Relaxed structures from a DFT study of gaseous BH(OH2); name: aquahydridoboron

They can include metastable forms and fragments. An ion may have rearranged or come apart. Learned potentials proposed many of the starting structures.

The cation of BH(OH2) (1 B, 3 H and 1 O atoms, charge +1, doublet), relaxed in ωB97X-D3(BJ):
5
pbc="F F F"
B -0.313 -0.904 -0.258
H 0.416 -1.66 0.291
O -0.087 0.506 -0.057
H 0.629 0.871 0.504
H -0.645 1.188 -0.48

The anion of BH(OH2) (1 B, 3 H and 1 O atoms, charge -1, doublet), relaxed in ωB97X-D3(BJ):
5
pbc="F F F"
B -0.126 1.42 0.463
H -0.198 2.635 0.312
O -0.087 0.424 -0.291
H 0.245 -2.613 -0.261
H 0.166 -1.866 -0.224
